Relaxed structures: amorphous C50H50 at 1.605 g/cm³

A learned potential made each cell by melting and quenching, and DFT then relaxed it at 0 K.

A cell of the glass, at a fixed density (76 C and 76 H atoms), relaxed in r2SCAN+rVV10:
152
Lattice="10.0783 0 0 0 10.0783 0 0 0 10.0783" pbc="T T T"
H 6.609 6.961 0.063
C 1.745 8.563 0.246
C 0.308 8.663 0.421
C 3.176 3.831 0.676
C 0.222 3.898 0.856
C 8.927 4.514 0.854
H 4.747 9.811 0.866
H 3.449 6.302 1.049
H 2.393 8.94 1.041
H 8.955 5.557 1.136
H 7.783 2.736 1.207
H 0.111 2.86 1.163
C 4.382 4.394 1.208
H 1.072 0.753 1.262
C 4.339 5.757 1.342
C 2.84 2.642 1.367
H 1.814 2.396 1.488
C 7.828 3.784 1.497
H 0.823 4.364 1.631
C 9.785 8.123 1.62
C 5.434 3.588 1.745
H 0.834 6.27 1.704
H 8.358 9.641 1.667
H 7.086 1.181 1.992
C 3.76 1.884 2.01
C 5.177 2.21 1.986
C 6.677 4.336 1.963
C 5.356 6.435 1.969
H 4.187 8.161 2.03
C 8.594 8.663 2.071
C 5.174 7.774 2.249
C 0.828 0.695 2.315
C 6.046 1.131 2.286
C 6.56 5.767 2.292
C 0.55 7.112 2.339
H 0.342 9.807 2.485
H 0.04 1.406 2.584
H 1.503 7.596 2.599
C 7.564 6.589 2.734
C 7.477 8.018 2.671
C 6.168 8.639 2.654
C 3.328 0.837 2.906
H 8.53 6.154 2.939
C 5.591 10.007 2.873
H 2.43 4.786 3.007
H 1.069 2.962 3.103
C 1.968 0.697 3.234
H 0.132 6.748 3.277
H 8.304 2.553 3.385
C 4.27 9.995 3.415
H 10.058 4.251 3.62
H 6.673 2.207 3.845
H 8.171 0.134 3.876
H 4.624 5.545 3.853
H 2.842 8.45 3.855
C 0.616 3.428 3.965
H 4.481 3.828 4.063
C 2.591 4.925 4.08
C 7.694 2.222 4.231
H 2.292 5.957 4.315
H 0.54 8.725 4.266
C 3.749 8.891 4.277
C 4.075 4.784 4.393
H 4.451 8.085 4.39
H 10.065 2.71 4.483
C 1.568 0.49 4.602
C 8.118 0.855 4.69
H 3.425 2.598 4.709
C 1.696 3.944 4.882
H 6.427 6.443 4.894
H 7.522 4.267 4.998
H 6.19 8.981 5.018
C 0.803 9.482 4.994
H 9.102 0.912 5.149
C 7.711 3.237 5.295
H 3.475 9.26 5.264
H 7.435 0.459 5.441
C 2.595 2.735 5.396
H 0.273 5.404 5.518
C 1.874 1.455 5.555
C 5.805 6.991 5.594
H 9.216 7.692 5.671
C 4.236 5.057 5.849
H 5.197 0.928 5.907
C 6.219 8.371 5.929
C 0.925 4.666 5.998
C 4.706 6.398 6.141
H 7.281 8.361 6.195
C 0.39 9.292 6.301
H 0.278 3.971 6.539
H 8.247 5.509 6.524
C 7.872 2.895 6.565
C 9.753 8.02 6.568
H 1.557 5.194 6.712
C 4.968 0.392 6.826
C 1.444 1.298 6.848
H 8.009 1.843 6.805
C 3.043 3.096 6.794
H 6.529 5.249 6.829
H 0.386 7.225 6.808
C 3.711 4.38 6.884
C 3.893 7.077 7.056
C 5.426 9.053 7.051
C 0.694 0.192 7.254
C 7.511 5.228 7.285
H 3.006 6.58 7.419
H 9.052 8.079 7.391
C 4.208 8.299 7.551
C 7.774 3.8 7.723
C 4.203 0.893 7.793
C 2.01 2.329 7.758
C 3.515 2.163 7.856
H 3.881 4.769 7.883
H 6.105 9.099 7.907
H 5.756 3.189 8.06
H 9.304 2.003 8.175
H 8.73 3.794 8.258
H 7.991 9.64 8.318
C 7.606 6.148 8.447
H 9.713 6.199 8.415
H 1.645 7.709 8.417
C 6.683 3.243 8.631
H 5.793 7.262 8.611
C 3.465 8.836 8.589
C 0.406 0.274 8.721
H 3.859 2.749 8.71
H 6.933 2.225 8.946
H 0.494 4.619 8.888
C 8.799 6.493 8.913
C 3.935 0.085 9.042
C 9.989 1.716 8.964
C 1.173 2.563 9.019
C 2.276 8.272 9.104
H 1.398 0.264 9.163
C 6.374 6.535 9.169
H 5.697 5.689 9.313
H 2.705 5.427 9.433
C 8.233 9.529 9.384
H 6.513 3.844 9.519
C 9.704 9.381 9.532
H 3.163 0.594 9.622
C 1.01 3.976 9.599
H 5.766 9.173 9.693
H 1.763 2.06 9.787
H 8.906 7.03 9.836
H 7.675 8.698 9.801
H 7.857 0.363 9.859
H 9.459 1.784 9.916
C 2.374 4.498 9.882
H 8.591 4.533 9.892
H 5.723 0.847 9.994
C 5.133 10.012 9.958

A cell of the glass, at a fixed density (76 C and 76 H atoms), relaxed in r2SCAN+rVV10:
152
Lattice="10.0783 0 0 0 10.0783 0 0 0 10.0783" pbc="T T T"
C 9.706 2.171 0.005
C 5.179 3.978 0.045
H 3.935 8.554 0.128
C 0.35 0.912 0.394
C 1.892 1.17 0.432
H 2.242 3.331 0.469
H 8.622 4.555 0.608
H 2.56 5.307 0.564
H 5.543 9.759 0.612
C 5.56 0.763 0.651
H 6.043 6.43 0.678
H 4.432 3.949 0.847
C 6.499 4.364 0.828
H 1.544 8.818 0.759
H 2.452 0.34 0.856
H 9.48 2.802 0.861
H 7.816 1.986 0.958
C 2.092 7.923 1.006
C 3.569 8.03 1.009
C 2.309 2.445 1.081
H 4.05 7.057 1.079
C 1.391 6.846 1.343
H 8.006 9.599 1.253
H 1.172 4.743 1.436
H 0.311 6.934 1.424
C 1.977 5.484 1.485
C 6.198 5.707 1.48
H 6.672 3.636 1.618
H 6.567 8.311 1.734
C 9.922 0.331 1.772
H 0.166 9.364 1.785
C 6.058 1.301 1.922
C 7.581 1.503 1.899
H 8.189 6.455 1.923
H 3.903 8.623 1.874
C 8.384 0.205 2.013
H 5.25 5.625 2.017
H 5.58 2.25 2.163
C 2.846 2.589 2.32
C 7.2 6.372 2.394
H 2.204 9.78 2.518
C 2.868 5.129 2.625
H 5.815 0.599 2.727
H 7.864 2.195 2.7
C 6.671 7.772 2.682
H 0.615 2.074 2.763
C 3.302 3.859 2.848
C 0.544 1.006 2.951
H 8.749 4.441 3.023
H 0.337 3.866 3.101
H 5.654 7.681 3.085
C 1.94 0.428 3.292
C 2.985 1.51 3.278
H 7.331 5.826 3.329
H 3.905 6.969 3.291
H 10.058 5.566 3.408
H 1.798 7.851 3.4
C 8.167 9.653 3.362
C 9.695 4.545 3.559
C 3.53 6.008 3.647
C 7.473 8.556 3.643
H 10.024 0.92 3.85
C 4.34 3.866 3.864
H 0.229 8.394 3.995
H 8.606 0.074 4.22
C 4.03 1.515 4.178
C 1.289 8.295 4.245
C 4.893 2.645 4.338
C 4.541 5.126 4.315
H 8.638 2.424 4.381
H 2.774 6.268 4.405
C 1.913 9.643 4.586
H 7.448 8.222 4.682
C 4.318 0.298 4.924
C 6.13 2.563 4.971
C 9.544 4.22 5.045
C 3.346 9.427 5.042
H 1.371 7.605 5.09
C 8.521 3.108 5.231
C 7.076 3.62 5.157
H 5.646 6.641 5.154
H 1.858 2.14 5.281
H 0.436 3.842 5.384
C 5.413 5.597 5.414
C 6.775 4.945 5.51
H 9.722 6.315 5.527
H 3.582 8.495 5.54
C 5.606 0.231 5.556
C 6.473 1.296 5.61
C 1.074 0.208 5.715
C 9.209 5.421 5.909
C 1.295 1.563 6.004
H 3.386 3.421 6.142
C 7.764 5.754 6.088
H 5.865 9.401 6.086
H 0.064 8.469 6.312
C 0.179 9.535 6.43
C 7.573 1.328 6.545
C 8.589 2.249 6.489
H 3.58 5.785 6.502
H 3.374 1.841 6.84
H 1.496 5.076 6.759
C 4.638 5.761 6.78
H 9.605 5.261 6.907
C 7.542 6.835 6.987
H 2.343 7.491 7.035
H 5.473 2.808 7.144
C 3.367 2.901 7.105
H 9.664 10.015 7.19
C 0.976 2.188 7.3
C 5.038 7.082 7.333
H 8.47 7.281 7.331
H 7.53 0.625 7.357
C 9.57 2.359 7.546
C 6.415 7.38 7.557
C 2.044 3.232 7.81
C 4.704 3.237 7.8
C 1.706 4.722 7.776
C 2.773 8.091 7.84
C 4.25 8.111 7.783
H 2.325 9.085 7.78
C 4.829 4.734 7.887
H 1.12 1.35 8.006
H 7.843 3.993 7.967
H 8.324 9.217 7.984
H 2.62 5.233 8.087
H 0.349 7.155 8.087
H 3.633 0.527 8.193
C 5.078 9.159 8.368
C 4.607 0.325 8.628
C 6.417 8.46 8.631
C 0.661 5.166 8.753
C 0.115 6.376 8.805
H 2.435 7.64 8.781
C 9.128 2.549 8.9
H 7.045 2.797 8.936
H 2.19 3.012 8.864
C 7.912 3.474 8.922
C 7.738 9.15 8.895
C 4.997 2.747 9.232
C 4.914 5.097 9.165
H 7.625 0.07 9.318
H 2.218 1.213 9.47
C 5.124 1.368 9.548
H 0.39 4.44 9.508
H 7.684 5.488 9.543
H 4.854 6.125 9.479
H 6.188 7.885 9.55
H 9.475 6.634 9.57
H 8.328 8.553 9.598
H 0.174 0.15 9.696
C 7.743 4.509 10.031

A cell of the glass, at a fixed density (76 C and 76 H atoms), relaxed in r2SCAN+rVV10:
152
Lattice="10.0783 0 0 0 10.0783 0 0 0 10.0783" pbc="T T T"
H 2.462 1.943 0.001
C 9.942 7.146 0.027
C 3.649 7.808 0.019
H 7.403 5.084 0.146
H 7.57 1.365 0.161
H 7.251 7.434 0.192
C 5.578 0.385 0.276
H 3.419 5.313 0.295
H 0.955 0.127 0.355
H 4.55 0.105 0.486
C 10.015 0.45 0.577
C 6.418 5.001 0.603
C 2.255 7.712 0.579
H 9.408 9.621 0.597
H 6.135 3.95 0.676
H 5.721 1.332 0.809
H 4.373 8.015 0.794
C 6.498 9.398 0.821
H 1.891 8.705 0.863
H 8.88 3.911 1.03
C 0.894 4.311 1.041
H 3.808 3.787 1.051
H 9.909 7.342 1.099
H 7.452 9.856 1.108
C 3.388 4.781 1.24
H 2.246 7.133 1.51
H 6.427 5.443 1.588
C 9.737 4.141 1.651
H 7.528 2.477 1.784
C 2.008 4.679 1.792
H 2.753 0.986 1.864
H 0.325 2.089 1.925
H 4.053 5.292 1.937
C 10.033 1.074 2.004
H 8.297 8.301 1.964
C 5.856 8.869 2.063
H 4.475 0.35 2.252
H 4.091 2.049 2.369
H 2.431 2.57 2.535
C 7.742 7.531 2.476
H 0.714 0.516 2.553
C 3.082 1.705 2.614
C 4.752 9.468 2.604
C 7.56 1.909 2.712
C 6.364 7.75 2.688
C 8.762 0.98 2.815
H 6.653 1.3 2.754
C 9.574 4.209 3.04
H 9.44 6.417 2.995
C 8.368 6.506 3.045
C 1.828 4.833 3.157
C 8.176 4.21 3.576
C 7.575 5.445 3.574
C 5.568 6.958 3.574
C 4.016 8.886 3.62
H 0.527 9.193 3.703
C 8.646 10.075 3.726
C 0.632 4.549 3.801
H 2.689 5.106 3.759
C 7.423 2.973 3.897
C 6.163 5.667 3.868
C 2.952 1.171 4.045
C 4.325 7.564 4.011
H 9.295 8.128 4.115
H 7.664 9.928 4.154
H 1.905 1.39 4.269
C 5.998 3.246 4.34
C 5.47 4.508 4.296
C 9.663 9.141 4.251
C 3.053 9.735 4.329
H 5.872 0.248 4.496
H 7.936 2.482 4.737
H 4.455 4.626 4.655
H 3.275 3.114 4.832
C 3.685 2.117 5.029
C 5.223 2.224 5.168
C 3.591 7.162 5.247
C 2.205 9.183 5.248
C 0.697 4.43 5.288
C 5.808 0.842 5.411
H 3.598 6.092 5.427
C 2.201 7.713 5.435
H 1.614 3.861 5.485
H 7.98 1.053 5.598
H 9.968 3.757 5.576
H 1.117 0.92 5.69
C 9.93 9.282 5.767
C 1.086 7.072 5.908
H 7.208 8.258 5.938
H 5.168 8.59 5.918
H 5.052 0.343 6.024
H 3.345 1.832 6.031
H 8.244 4.27 6.006
C 1.194 9.968 6.044
C 7.098 0.846 6.195
H 5.318 2.686 6.163
C 0.706 5.619 6.302
H 9.148 9.847 6.266
C 7.533 7.318 6.366
C 4.511 7.868 6.384
C 10.013 7.925 6.387
C 8.833 7.045 6.501
H 7.26 9.968 6.692
H 7.063 1.616 6.947
C 6.541 6.408 6.91
C 8.329 4.645 7.033
C 9.376 5.769 7.041
H 1.426 5.316 7.071
C 5.194 6.768 7.053
H 3.857 8.388 7.086
H 1.962 2.001 7.305
H 0.671 3.534 7.327
H 2.935 3.567 7.318
C 6.933 5.145 7.346
H 0.146 8.08 7.46
C 4.28 5.888 7.612
C 1.574 10.027 7.552
H 3.239 6.195 7.665
H 2.53 9.513 7.694
C 10.005 3.033 7.917
C 8.705 3.489 7.91
C 5.98 4.245 7.854
C 4.618 4.619 7.931
C 1.693 1.36 8.144
H 9.632 5.948 8.091
C 3.523 3.678 8.249
H 0.849 9.479 8.161
H 5.022 10.006 8.331
C 6.334 2.977 8.368
H 6.684 0.426 8.526
C 0.361 1.902 8.598
C 5.287 2.018 8.619
C 7.741 2.745 8.618
C 3.964 2.343 8.68
H 1.46 7.549 8.68
C 5.679 0.614 8.878
H 2.799 4.118 8.948
H 7.512 8.718 9.097
C 2.848 1.469 9.165
H 5.916 8.018 9.298
H 3.716 8.582 9.327
H 3.179 0.471 9.45
C 8.243 1.799 9.526
H 1.622 6.033 9.507
C 9.568 1.377 9.564
H 3.955 6.882 9.617
H 9.406 7.949 9.6
C 1.313 7.072 9.655
C 6.808 8.328 9.838
H 9.378 6.226 9.947
H 0.967 4.141 10.05
H 5.7 5.525 10.058

A cell of the glass, at a fixed density (76 C and 76 H atoms), relaxed in r2SCAN+rVV10:
152
Lattice="10.0783 0 0 0 10.0783 0 0 0 10.0783" pbc="T T T"
H 4.413 1.431 0.089
C 0.446 2.598 0.06
C 0.382 8.64 0.138
C 3.014 3.278 0.257
H 6.953 3.784 0.279
C 5.987 7.968 0.266
C 5.798 9.47 0.429
C 0.218 1.126 0.509
H 7.026 7.753 0.51
C 3.588 4.678 0.581
H 6.569 5.847 0.598
C 9.47 6.127 0.782
H 4.165 6.964 0.808
H 6.711 9.886 0.873
H 9.092 5.143 1.006
C 5.055 4.48 1.092
H 3.704 9.583 1.09
H 0.83 4.399 1.236
C 9.52 8.453 1.182
H 2.882 1.405 1.33
C 0.307 3.456 1.279
H 2.996 5.211 1.341
C 5.126 7.187 1.262
C 5.872 5.853 1.438
C 8.981 7.179 1.508
C 4.704 9.544 1.525
C 9.549 0.84 1.646
C 2.896 2.477 1.56
H 1.935 2.657 2.031
H 7.952 4.183 2.017
C 9.176 9.576 1.988
H 1.82 9.992 1.959
H 4.803 0.352 2.153
C 5.024 3.512 2.254
C 4.855 8.238 2.329
C 9.818 3.098 2.452
C 9.252 1.819 2.649
C 3.98 2.714 2.552
C 6.813 5.85 2.648
H 6.729 2.415 2.659
C 8.065 6.87 2.695
H 2.006 8.352 2.704
C 7.326 4.444 2.865
H 3.978 8.01 2.93
C 1.806 9.412 2.886
C 6.288 3.349 3.025
H 5.709 8.358 2.984
C 8.305 9.325 3.078
H 0.673 9.462 3.075
H 9.851 3.796 3.283
H 8.725 6.293 3.373
C 7.766 8.117 3.413
H 6.259 6.159 3.529
H 1.878 5.211 3.624
H 7.994 4.439 3.732
C 8.5 1.509 3.799
H 1.732 1.914 3.839
H 4.202 4.845 3.756
C 3.905 2.041 3.926
C 2.564 9.998 3.935
C 7.975 0.259 4.037
H 4.716 1.311 4.068
H 6.08 3.143 4.075
H 4.66 6.464 4.242
C 2.56 1.371 4.306
H 8.313 2.313 4.478
C 4.353 5.482 4.627
C 1.878 5.576 4.65
H 4.093 2.823 4.67
H 9.842 5.811 4.73
C 7.074 8.235 4.716
H 6.044 7.861 4.754
H 4.207 8.888 4.777
H 6.386 4.86 5.033
C 3.19 9.215 5.036
C 7.147 9.715 5.062
H 2.624 8.294 5.212
C 3.067 5.711 5.331
C 0.691 5.92 5.28
H 0.772 9.815 5.347
H 0.134 1.351 5.477
C 5.436 4.963 5.55
H 7.592 7.656 5.485
H 8.011 3.384 5.62
H 9.744 3.684 5.643
H 8.161 5.556 5.709
C 0.852 0.666 5.916
C 2.28 1.234 5.85
H 5.175 3.96 5.922
C 6.494 0.008 6.184
C 3.223 0.084 6.242
H 1.957 3.366 6.284
C 8.892 3.373 6.265
H 4.23 0.465 6.391
H 9.084 2.361 6.601
C 3.093 6.239 6.636
C 0.633 6.42 6.573
H 9.021 7.723 6.584
H 5.935 9.258 6.622
H 7.308 1.893 6.738
C 2.462 2.505 6.739
C 5.596 5.872 6.706
H 3.529 2.763 6.788
C 8.226 5.688 6.794
H 0.548 0.42 6.932
H 5.593 1.787 7
C 6.528 1.212 7.052
C 9.32 6.781 7.063
C 4.402 6.445 7.243
H 2.916 9.657 7.159
C 8.638 4.332 7.347
C 6.847 6.125 7.275
C 1.867 6.655 7.274
H 8.808 0.215 7.895
H 0.808 2.061 7.883
H 7.715 8.949 8.047
C 1.862 2.193 8.119
H 9.347 6.998 8.119
H 2.215 1.212 8.385
H 4.308 1.649 8.406
C 4.47 7.243 8.4
H 5.348 9.351 8.411
C 6.803 0.763 8.516
C 6.853 6.844 8.453
C 1.996 7.394 8.527
C 7.99 9.898 8.501
H 9.132 1.932 8.596
H 0.534 0.059 8.733
C 8.872 4.047 8.665
H 1.504 4.069 9.013
H 7.78 6.982 8.989
C 5.739 7.386 9.017
C 3.251 7.74 8.959
C 5.583 0.059 9.124
H 7.056 1.652 9.103
C 9.399 2.823 9.145
H 5.879 4.473 9.142
H 3.492 0.313 9.204
C 4.388 0.927 9.214
H 8.723 4.871 9.34
C 1.778 3.081 9.391
H 0.745 5.419 9.379
C 0.891 7.518 9.54
H 8.35 9.703 9.506
H 1.865 0.038 9.82
H 3.818 2.873 9.755
H 5.604 2.851 9.793
H 3.589 5.287 9.751
C 0.771 10.042 9.798
C 0.383 6.281 9.913
H 3.306 8.313 9.873
C 5.91 3.858 10.047

A cell of the glass, at a fixed density (76 C and 76 H atoms), relaxed in r2SCAN+rVV10:
152
Lattice="10.0783 0 0 0 10.0783 0 0 0 10.0783" pbc="T T T"
C 5.241 0.926 0.239
C 4.227 6.388 0.185
C 3.698 1.008 0.311
C 2.732 5.965 0.346
H 9.066 6.905 0.35
H 0.928 7.132 0.368
H 9.481 3.821 0.465
H 3.786 3.14 0.739
C 8.587 7.837 0.652
H 0.372 1.537 0.834
H 6.919 5.549 0.847
H 2.352 8.062 0.793
H 9.855 9.983 0.751
H 3.36 0.145 0.9
H 7.637 0.062 0.881
C 1.867 7.088 0.928
C 7.764 2.629 1.04
H 4.537 8.924 0.99
H 1.462 0.195 1.131
H 2.726 5.119 1.052
H 7.69 7.588 1.211
C 0.451 0.551 1.303
H 8.117 1.643 1.293
C 5.357 1.87 1.279
C 3.868 2.181 1.284
H 6.012 3.804 1.269
H 9.27 8.344 1.336
C 8.889 3.603 1.358
C 4.933 6.882 1.452
C 5.088 8.266 1.638
C 6.395 2.852 1.651
H 8.527 4.547 1.746
H 0.531 5.148 1.693
H 1.844 2.508 1.769
H 9.586 3.2 2.098
C 2.747 2.213 2.296
H 8.195 10.045 2.348
H 5.421 5.016 2.384
C 5.55 6.088 2.41
C 1.513 6.873 2.368
C 0.969 5.498 2.639
C 5.921 8.825 2.613
H 6.44 2.978 2.732
H 8.937 6.807 2.738
H 5.948 9.906 2.704
C 0.127 0.582 2.75
H 1.807 4.822 2.808
H 2.114 8.75 3.089
C 8.792 0.311 3.186
H 8.419 2.469 3.264
C 6.526 6.614 3.276
C 1.654 7.796 3.313
C 2.439 1.279 3.441
C 6.732 8.014 3.409
C 8.843 6.013 3.47
H 3.25 0.611 3.729
C 1.036 0.824 3.728
C 2.694 2.765 3.679
C 10.018 5.341 3.711
H 7.072 1.454 3.782
C 8.153 1.567 3.793
H 1.757 3.263 3.832
C 7.529 5.717 3.818
H 6.303 4.025 3.94
H 3.043 5.278 4.097
H 5.263 2.01 4.166
H 4.07 7.422 4.253
H 1.321 7.623 4.332
C 8.718 9.378 4.279
C 7.74 8.438 4.414
H 0.074 3.334 4.518
C 3.731 3.339 4.535
C 7.052 4.538 4.544
H 8.48 1.692 4.826
H 7.822 3.833 4.833
C 0.151 4.39 4.823
C 3.661 4.679 4.76
C 0.626 0.527 5.098
C 4.798 2.436 5.071
H 1.147 4.521 5.263
C 4.133 7.752 5.289
C 9.686 9.671 5.313
H 6.483 4.849 5.427
H 5.012 8.394 5.398
H 5.572 3.044 5.533
H 3.261 8.39 5.501
H 3.975 0.457 5.569
H 6.736 1.079 5.578
H 9.506 4.547 5.608
H 7.255 6.711 5.584
C 7.657 7.703 5.727
C 4.602 1.236 6.012
C 3.985 5.32 6.025
H 2.192 1.688 6.108
C 5.987 0.734 6.275
C 1.306 1.087 6.269
C 4.135 6.637 6.264
H 6.89 8.211 6.335
C 9.765 8.775 6.425
C 8.936 7.672 6.481
H 7.791 2.704 6.87
H 2.598 4.049 6.887
H 4.113 1.513 6.952
H 4.211 3.47 7.124
H 6.035 4.074 7.123
C 3.612 4.374 7.147
H 7.471 5.55 7.061
C 9.338 6.55 7.229
H 9.47 1.212 7.268
C 8.508 5.444 7.342
H 4.154 6.941 7.309
C 0.762 8.876 7.342
H 7.497 9.86 7.319
C 6.427 10.042 7.262
C 1.312 0.158 7.547
C 0.44 1.429 7.462
C 7.845 3.202 7.849
C 8.944 4.237 7.806
C 0.53 6.489 7.868
C 1.223 7.727 7.964
C 6.386 3.722 8.095
H 4.55 9.665 8.148
C 0.241 4.042 8.2
H 5.797 2.821 8.306
C 1.033 5.233 8.392
H 5.731 8.375 8.406
C 5.593 9.468 8.357
C 2.401 0.168 8.502
H 8.095 2.39 8.526
C 0.66 2.561 8.51
H 2.721 3.071 8.51
C 3.569 4.979 8.49
H 2.116 7.745 8.567
H 2.916 9.308 8.648
H 7.672 8.108 8.801
C 2.4 5.371 9.045
H 9.171 8.947 9.002
C 2.045 2.504 9.13
C 6.013 4.817 9.11
C 2.708 1.186 9.293
H 10.029 2.25 9.293
C 4.748 5.294 9.29
H 8.069 0.733 9.419
H 7.162 6.513 9.503
C 8.247 8.691 9.522
C 6.061 0.062 9.606
H 4.171 7.294 9.632
H 8.069 5.038 9.709
C 7.102 5.488 9.859
C 7.521 9.989 9.895
H 7.585 2.616 10.053
H 2.01 3.059 10.067
